Relaxed surfaces of Ca3Al2N4 (C2/c)

Miller indices refer to the conventional cell with roughly a = 10.6 Å, b = 8.3 Å, c = 5.5 Å, beta = 92.1°. A slab's termination, or an adsorbate's site, needn't be the most stable one. Unless it was free, the lattice is the bulk crystal's, which may come from another functional.

A (100) slab (8 Al, 12 Ca and 16 N atoms), relaxed in r2SCAN:
36
Lattice="5.4945 0 0 0 8.2301 0 0 0 25.5659" pbc="T T F"
Ca 1.437 0.838 7.68
Ca 2.895 5.45 8.726
N 2.545 2.577 8.792
Ca 5.38 3.151 8.865
N 5.363 5.553 8.891
N 5.157 0.713 9.127
N 2.291 7.663 9.199
Al 0.438 7.233 9.547
Al 3.368 0.967 9.589
Al 2.369 3.156 10.605
Al 5.144 5.145 10.72
N 0.583 3.526 11.13
N 3.324 4.735 11.056
Ca 0.431 1.096 11.529
N 3.055 1.482 11.45
N 0.224 6.82 11.483
Ca 3.064 7.141 11.562
Ca 4.301 3.255 12.746
Ca 1.587 4.975 12.82
Ca 2.824 1.089 14.003
Ca 5.457 7.134 14.037
N 0.17 1.41 14.083
N 2.834 6.748 14.116
N 5.306 4.704 14.436
N 2.565 3.495 14.509
Al 0.744 3.085 14.846
Al 3.52 5.074 14.961
Al 5.451 0.997 16.019
Al 2.521 7.264 15.977
N 3.597 0.567 16.367
N 0.731 7.517 16.439
N 0.525 2.678 16.675
Ca 0.508 5.079 16.701
Ca 2.993 2.78 16.84
N 3.344 5.653 16.774
Ca 4.452 7.392 17.886

A (100) slab (8 Al, 12 Ca and 16 N atoms), relaxed in r2SCAN with the first 14 atoms held:
36
Lattice="5.4945 0 0 0 8.2301 0 0 0 24.3461" pbc="T T F"
Al 2.38 3.138 10.624
Al 5.127 5.092 10.624
N 0.581 3.51 11.062
N 3.329 4.72 11.062
N 3.003 1.49 11.495
N 0.256 6.74 11.495
Ca 0.404 1.136 11.563
Ca 3.151 7.094 11.563
Ca 4.318 3.281 12.783
Ca 1.571 4.949 12.783
Ca 2.738 1.136 14.003
Ca 5.485 7.094 14.003
N 0.138 1.49 14.071
N 2.885 6.74 14.071
Ca 1.543 1.015 7.519
Ca 4.291 7.215 7.519
N 2.662 2.596 8.812
Ca 5.098 3.071 8.792
Ca 2.351 5.159 8.792
N 5.409 5.634 8.812
N 5.134 0.61 9.066
N 2.386 7.62 9.066
Al 3.33 0.957 9.668
Al 0.583 7.273 9.668
N 2.537 3.495 14.369
N 5.284 4.735 14.369
Al 0.73 3.177 14.899
Al 3.477 5.053 14.899
Al 5.457 1.01 16.089
Al 2.71 7.22 16.089
N 3.627 0.616 16.185
N 0.88 7.614 16.185
N 0.524 2.74 16.681
N 3.271 5.49 16.681
Ca 2.968 2.866 16.885
Ca 0.221 5.365 16.885

A (101) slab (20 Al, 30 Ca and 40 N atoms), relaxed in r2SCAN:
90
Lattice="8.2301 0 0 0 12.0785 0 0 0 25.8936" pbc="T T F"
Ca 1.08 4.477 7.629
Ca 3.035 10.516 7.629
Ca 4.939 2.453 7.78
Ca 7.406 8.492 7.78
N 6.711 4.294 7.915
Al 5.158 5.26 7.936
N 5.634 10.333 7.915
Al 7.187 11.3 7.936
N 3.463 4.623 8.007
N 0.652 10.663 8.007
N 3.518 0.634 8.226
N 0.597 6.673 8.226
Ca 1.184 0.937 8.715
Ca 2.931 6.976 8.715
N 6.754 0.799 8.767
N 5.591 6.838 8.767
Al 7.294 5.854 8.902
Al 5.051 11.893 8.902
Al 3.145 4.121 9.839
Al 0.97 10.16 9.839
Ca 7.032 2.979 9.978
N 1.484 3.102 9.958
Ca 5.313 9.018 9.978
N 2.631 9.141 9.958
Ca 3.326 1.361 10.548
N 4.712 3.308 10.486
Ca 0.789 7.401 10.548
N 7.633 9.348 10.486
N 7.634 5.396 10.667
N 4.711 11.436 10.667
N 2.642 5.608 10.99
N 1.473 11.648 10.99
Ca 5.266 5.708 11.116
Ca 7.079 11.747 11.116
Al 0.987 4.527 11.162
Al 3.128 10.567 11.162
Al 5.098 2.834 12.3
Al 7.247 8.873 12.3
Ca 1.136 1.663 12.498
N 6.73 1.752 12.488
Ca 2.979 7.702 12.498
N 5.615 7.791 12.488
Ca 4.865 0.012 12.947
N 3.475 2.034 12.923
Ca 7.48 6.052 12.947
N 0.64 8.073 12.923
N 0.64 4.03 12.971
N 3.475 10.069 12.971
N 5.615 4.312 13.405
Ca 2.979 4.401 13.395
Ca 1.136 10.44 13.395
N 6.73 10.351 13.405
Al 7.247 3.23 13.594
Al 5.098 9.269 13.594
Al 3.128 1.536 14.731
Al 0.987 7.576 14.731
Ca 7.079 0.356 14.778
Ca 5.266 6.395 14.778
N 1.473 0.455 14.904
N 2.642 6.495 14.904
N 4.711 0.667 15.226
N 7.634 6.707 15.226
Ca 0.789 4.702 15.345
Ca 3.326 10.742 15.345
N 7.633 2.755 15.407
N 4.712 8.795 15.407
N 2.631 2.962 15.935
Ca 5.313 3.085 15.916
N 1.484 9.001 15.935
Ca 7.032 9.124 15.916
Al 0.97 1.943 16.054
Al 3.145 7.982 16.054
Al 5.051 0.21 16.992
Al 7.294 6.249 16.992
N 5.591 5.265 17.126
N 6.754 11.304 17.126
Ca 2.931 5.127 17.178
Ca 1.184 11.166 17.178
N 0.597 5.43 17.667
N 3.518 11.469 17.667
N 0.652 1.44 17.887
N 3.463 7.48 17.887
Al 7.187 0.803 17.958
N 5.634 1.77 17.978
Al 5.158 6.843 17.958
N 6.711 7.809 17.978
Ca 7.406 3.611 18.114
Ca 4.939 9.65 18.114
Ca 3.035 1.587 18.265
Ca 1.08 7.626 18.265

A (001) slab (16 Al, 24 Ca and 32 N atoms), relaxed in r2SCAN:
72
Lattice="8.2301 0 0 0 10.5532 0 0 0 26.0013" pbc="T T F"
Ca 7.458 10.165 7.537
N 0.643 8.733 8.478
N 4.831 3.337 8.61
Ca 2.882 9.275 8.645
Ca 6.995 3.946 8.67
N 5.728 9.161 8.747
Al 5.201 7.408 8.754
Al 1.023 2.053 8.901
Ca 1.374 6.213 8.911
N 1.382 3.815 8.995
N 2.587 1.143 9.221
Ca 5.169 1.132 9.161
N 7.574 1.437 9.208
N 6.701 6.413 9.204
Al 3.177 3.06 9.335
N 3.518 7.036 9.282
Al 7.418 8.153 9.452
Ca 4.822 5.068 10.156
Ca 0.806 10.279 10.37
Al 7.213 1.945 11.142
Al 3.123 7.309 11.139
N 3.471 3.393 11.229
N 7.619 8.605 11.257
Ca 5.276 9.171 11.419
N 6.727 3.749 11.507
Ca 1.114 3.904 11.467
N 2.589 9.078 11.561
N 5.578 1.072 11.727
N 1.526 6.344 11.722
Ca 2.948 1.041 11.823
Ca 7.033 6.213 11.793
N 0.575 1.498 12.045
N 4.714 6.819 12.024
Al 5.072 2.904 12.108
Al 0.967 8.109 12.171
Ca 3.31 5.05 12.95
Ca 7.425 10.267 13.051
Al 5.082 7.208 13.83
Al 0.957 1.86 13.893
N 4.69 3.266 13.957
N 0.599 8.498 13.977
Ca 7.063 3.722 14.178
Ca 2.918 9.104 14.208
N 1.463 3.692 14.275
N 5.641 8.973 14.279
N 6.704 6.239 14.44
Ca 5.229 0.86 14.534
N 2.612 1.015 14.494
Ca 1.161 6.146 14.583
N 3.504 6.712 14.744
N 7.586 1.371 14.772
Al 3.098 2.819 14.86
Al 7.238 8.008 14.862
Ca 4.921 5.038 15.631
Ca 0.706 10.249 15.846
Al 3.302 7.164 16.55
Al 7.292 1.704 16.666
N 7.633 8.282 16.72
N 3.459 3.327 16.794
Ca 1.054 3.632 16.841
N 6.702 3.621 16.781
N 2.585 8.904 16.798
N 5.497 0.949 17.007
Al 5.138 2.711 17.101
Ca 5.489 9.104 17.09
Al 1.086 7.909 17.248
Ca 2.88 0.818 17.332
N 1.613 6.156 17.254
N 0.716 1.427 17.391
Ca 6.997 6.042 17.356
N 4.758 6.584 17.523
Ca 3.343 5.153 18.464
